Relaxed structures: Fm-3m ZrO2(111) on C2/m As2Te3(001)

8 cells of ZrO2(111) on 3 of As2Te3(001), with [21-3] along [1-30]; the film is strained by +2.0% and −3.1% in the plane and +0.8% along its normal. The learned potential PET-MAD placed the film on the substrate, for up to three pairs of terminations. DFT then relaxed up to 6 Å on each side of the interface, with the rest of the substrate held and the rest of the film rigid, and the same atoms of each slab alone.

The strained slab of Fm-3m ZrO2(111) alone (112 O and 56 Zr atoms), relaxed in r2SCAN+rVV10:
168
Lattice="-6.0325 -7.3267 0 6.0325 -7.3267 0 0 0 33.6" pbc="T T F"
O 0.623 -12.541 7.165
O -2.393 -10.709 7.165
O 0.623 -8.877 7.165
O -2.393 -7.046 7.165
O 3.64 -7.046 7.165
O 0.624 -5.214 7.165
O -2.393 -3.382 7.165
O 0.623 -1.551 7.165
Zr -0.449 -10.711 7.973
Zr -3.466 -8.879 7.973
Zr 2.567 -8.879 7.973
Zr -0.449 -7.047 7.973
Zr 5.583 -7.047 7.973
Zr -3.466 -5.216 7.973
Zr 2.567 -5.216 7.973
Zr -0.45 -3.384 7.973
O -1.398 -12.541 8.717
O 1.618 -10.709 8.717
O -1.398 -8.878 8.717
O 4.635 -8.878 8.717
O -4.414 -7.046 8.717
O 1.618 -7.046 8.717
O -1.398 -5.215 8.717
O 1.618 -3.383 8.717
O -0.479 -10.709 10.127
O -3.495 -8.877 10.127
O 2.538 -8.877 10.127
O -0.479 -7.046 10.127
O 5.554 -7.046 10.127
O -3.495 -5.214 10.127
O 2.538 -5.214 10.127
O -0.479 -3.382 10.127
Zr -1.472 -12.54 10.878
Zr 1.544 -10.709 10.878
Zr -1.472 -8.877 10.878
Zr 4.561 -8.877 10.878
Zr -4.488 -7.045 10.878
Zr 1.544 -7.045 10.878
Zr -1.472 -5.214 10.878
Zr 1.544 -3.382 10.878
O 0.543 -12.54 11.625
O -2.473 -10.709 11.625
O 0.543 -8.877 11.625
O -2.473 -7.045 11.625
O 3.559 -7.045 11.625
O 0.543 -5.214 11.625
O -2.473 -3.382 11.625
O 0.543 -1.55 11.625
O -1.545 -12.54 13.096
O 1.472 -10.708 13.096
O -1.545 -8.877 13.096
O 4.488 -8.877 13.096
O -4.561 -7.045 13.096
O 1.472 -7.045 13.096
O -1.545 -5.213 13.096
O 1.472 -3.381 13.096
Zr 0.482 -12.539 13.842
Zr -2.535 -10.707 13.842
Zr 0.482 -8.875 13.842
Zr -2.535 -7.044 13.842
Zr 3.498 -7.044 13.842
Zr 0.482 -5.212 13.842
Zr -2.535 -3.38 13.842
Zr 0.482 -1.549 13.842
O -0.51 -10.708 14.587
O -3.526 -8.877 14.587
O 2.506 -8.877 14.587
O -0.51 -7.045 14.587
O 5.522 -7.045 14.587
O -3.526 -5.213 14.587
O 2.506 -5.213 14.587
O -0.51 -3.382 14.587
O 0.466 -12.54 16.054
O -2.55 -10.708 16.054
O 0.466 -8.876 16.054
O -2.55 -7.045 16.054
O 3.482 -7.045 16.054
O 0.466 -5.213 16.054
O -2.55 -3.381 16.054
O 0.466 -1.55 16.054
Zr -0.524 -10.707 16.8
Zr -3.54 -8.875 16.8
Zr 2.493 -8.875 16.8
Zr -0.524 -7.044 16.8
Zr 5.509 -7.044 16.8
Zr -3.54 -5.212 16.8
Zr 2.492 -5.212 16.8
Zr -0.524 -3.38 16.8
O -1.516 -12.54 17.545
O 1.501 -10.708 17.545
O -1.516 -8.877 17.545
O 4.517 -8.877 17.545
O -4.532 -7.045 17.545
O 1.501 -7.045 17.545
O -1.516 -5.213 17.545
O 1.501 -3.382 17.545
O -0.539 -10.708 19.012
O -3.555 -8.876 19.012
O 2.477 -8.877 19.012
O -0.539 -7.045 19.012
O 5.493 -7.045 19.012
O -3.555 -5.213 19.012
O 2.477 -5.213 19.012
O -0.539 -3.381 19.012
Zr -1.529 -12.539 19.758
Zr 1.487 -10.707 19.758
Zr -1.529 -8.875 19.758
Zr 4.503 -8.875 19.758
Zr -4.545 -7.044 19.758
Zr 1.487 -7.044 19.758
Zr -1.529 -5.212 19.758
Zr 1.487 -3.38 19.758
O 0.495 -12.54 20.503
O -2.521 -10.708 20.503
O 0.495 -8.877 20.503
O -2.521 -7.045 20.503
O 3.511 -7.045 20.503
O 0.495 -5.213 20.503
O -2.521 -3.382 20.503
O 0.495 -1.55 20.503
O -1.586 -12.541 21.968
O 1.43 -10.709 21.968
O -1.586 -8.878 21.968
O 4.447 -8.878 21.968
O -4.602 -7.046 21.968
O 1.43 -7.046 21.968
O -1.586 -5.214 21.968
O 1.43 -3.383 21.968
Zr 0.43 -12.541 22.71
Zr -2.586 -10.709 22.71
Zr 0.43 -8.877 22.71
Zr -2.586 -7.046 22.71
Zr 3.446 -7.046 22.71
Zr 0.43 -5.214 22.71
Zr -2.586 -3.382 22.71
Zr 0.43 -1.551 22.71
O -0.565 -10.71 23.465
O -3.581 -8.878 23.465
O 2.451 -8.878 23.465
O -0.565 -7.046 23.465
O 5.467 -7.046 23.465
O -3.581 -5.215 23.465
O 2.451 -5.215 23.465
O -0.565 -3.383 23.465
O 0.356 -12.542 24.874
O -2.66 -10.71 24.874
O 0.356 -8.878 24.874
O -2.66 -7.047 24.874
O 3.372 -7.047 24.874
O 0.356 -5.215 24.874
O -2.66 -3.383 24.874
O 0.356 -1.552 24.874
Zr -0.582 -10.714 25.624
Zr -3.598 -8.883 25.624
Zr 2.434 -8.883 25.624
Zr -0.582 -7.051 25.624
Zr 5.451 -7.051 25.624
Zr -3.598 -5.219 25.624
Zr 2.434 -5.219 25.624
Zr -0.582 -3.387 25.624
O -1.663 -12.54 26.442
O 1.353 -10.708 26.442
O -1.663 -8.877 26.442
O 4.37 -8.876 26.442
O -4.679 -7.045 26.442
O 1.353 -7.045 26.442
O -1.663 -5.213 26.442
O 1.353 -3.381 26.442
